Relaxed surfaces of KPAs2Zn4 (R-3m)

Miller indices refer to the conventional cell with roughly a = 4.1 Å, c = 34.2 Å. A slab's termination, or an adsorbate's site, needn't be the most stable one. Unless it was free, the lattice is the bulk crystal's, which may come from another functional.

A (10-14) slab (8 As, 4 K, 4 P and 16 Zn atoms), relaxed in r2SCAN+rVV10:
32
Lattice="4.101 0 0 0 12.3366 0 0 0 27.574" pbc="T T F"
Zn 0 5.726 8.334
K 0 9.633 8.314
As 2.051 6.957 8.429
Zn 2.051 2.162 8.807
As 2.051 12.144 8.891
P 0 3.475 9.008
Zn 2.051 4.913 9.927
Zn 0 0.376 10.086
Zn 2.051 7.654 10.795
Zn 0 3.306 11.439
As 0 8.323 11.841
K 2.051 10.915 12.1
P 2.051 4.677 12.286
As 0 1.118 12.443
Zn 0 6.056 12.74
Zn 2.051 2.171 13.278
Zn 0 8.802 14.296
Zn 2.051 4.918 14.834
As 2.051 9.855 15.131
P 0 6.296 15.288
K 0 0.059 15.475
As 2.051 2.651 15.733
Zn 2.051 7.668 16.135
Zn 0 3.32 16.78
Zn 2.051 10.597 17.488
Zn 0 6.061 17.647
P 2.051 7.499 18.566
As 0 11.166 18.683
Zn 0 8.812 18.767
As 0 4.017 19.145
Zn 2.051 5.247 19.24
K 2.051 1.34 19.26

A (10-11) slab (12 As, 6 K, 6 P and 24 Zn atoms), relaxed in r2SCAN+rVV10:
48
Lattice="8.2021 0 0 -2.0505 11.4529 0 0 0 26.1577" pbc="T T F"
K 0.007 0.274 7.375
As 2.043 2.471 8.534
As 6.152 2.454 8.527
Zn 2.04 4.739 9.093
Zn 6.158 4.724 9.081
P 4.106 5.947 9.636
P -0.008 5.963 9.649
Zn -0.001 8.326 9.67
Zn 4.091 8.306 9.673
Zn 4.101 2.642 9.782
Zn -0.007 2.725 9.84
As 6.144 9.464 10.147
As 2.048 9.454 10.162
Zn 2.039 7.036 10.838
Zn 6.15 7.014 10.816
K 2.061 0.364 11.193
K 6.136 0.364 11.189
Zn -0.001 5.155 11.994
Zn 4.098 5.153 11.975
As 0.002 2.744 12.331
As 4.099 2.745 12.3
Zn 2.043 9.259 12.682
Zn 6.159 9.279 12.689
P 2.051 6.277 13.079
P 6.152 6.277 13.079
Zn 2.058 3.295 13.476
Zn 6.145 3.275 13.469
As 4.099 9.81 13.827
As 0.002 9.809 13.857
Zn 0.003 7.401 14.182
Zn 4.102 7.399 14.164
K 0.015 0.737 14.969
K 4.091 0.737 14.965
Zn 2.062 5.518 15.32
Zn 6.153 5.541 15.341
As 2.053 3.101 15.995
As 6.159 3.091 16.011
Zn 4.108 9.829 16.318
Zn 0 9.913 16.376
Zn 0.01 4.248 16.484
Zn 4.102 4.229 16.487
P -0.005 6.607 16.522
P 4.109 6.591 16.509
Zn 2.061 7.815 17.065
Zn 6.145 7.83 17.077
As 2.058 10.083 17.624
As 6.152 10.1 17.631
K 6.144 0.827 18.783

A (0001) slab (4 As, 2 K, 2 P and 8 Zn atoms), relaxed in r2SCAN+rVV10:
16
Lattice="4.101 0 0 0 7.1032 0 0 0 26.9516" pbc="T T F"
K 0 7.077 8.071
As 0 2.377 10.038
As 2.051 5.9 10.095
Zn 0 4.704 10.615
Zn 2.051 1.207 10.671
Zn 0 2.354 12.466
Zn 2.051 5.933 12.521
P 2.051 1.184 13.476
P 0 4.735 13.476
Zn 2.051 3.538 14.43
Zn 0 0.014 14.486
Zn 2.051 1.16 16.281
Zn 0 4.767 16.337
As 2.051 3.571 16.857
As 0 7.094 16.913
K 0 2.394 18.881

A (10-14) slab (12 As, 6 K, 6 P and 24 Zn atoms), relaxed in r2SCAN+rVV10 with the first 16 atoms held:
48
Lattice="4.101 0 0 0 12.3366 0 0 0 34.1331" pbc="T T F"
Zn 0 8.785 14.339
Zn 2.051 4.809 14.71
As 2.051 9.764 15.214
K 0 0 15.427
P 0 6.168 15.427
As 2.051 2.572 15.64
Zn 2.051 7.527 16.144
Zn 0 3.552 16.515
Zn 2.051 10.148 17.619
Zn 0 6.173 17.989
As 0 11.128 18.493
K 2.051 1.363 18.706
P 2.051 7.532 18.706
As 0 3.935 18.919
Zn 0 8.891 19.424
Zn 2.051 4.915 19.794
Zn 0 5.783 8.341
K 0 9.66 8.279
As 2.051 7.018 8.447
Zn 2.051 2.196 8.816
As 2.051 12.175 8.817
P 0 3.529 9.033
Zn 2.051 4.952 9.904
Zn 0 0.377 10.022
Zn 2.051 7.641 10.846
Zn 0 3.365 11.475
As 0 8.362 11.875
K 2.051 10.926 12.099
P 2.051 4.75 12.264
As 0 1.117 12.363
Zn 0 6.137 12.87
Zn 2.051 2.117 13.23
Zn 0 11.583 20.903
Zn 2.051 7.562 21.263
As 2.051 0.246 21.77
P 0 8.95 21.869
K 0 2.774 22.034
As 2.051 5.338 22.258
Zn 2.051 10.335 22.658
Zn 0 6.059 23.287
Zn 2.051 0.986 24.111
Zn 0 8.748 24.229
P 2.051 10.171 25.1
As 0 1.525 25.316
Zn 0 11.504 25.317
As 0 6.682 25.686
Zn 2.051 7.917 25.792
K 2.051 4.04 25.854
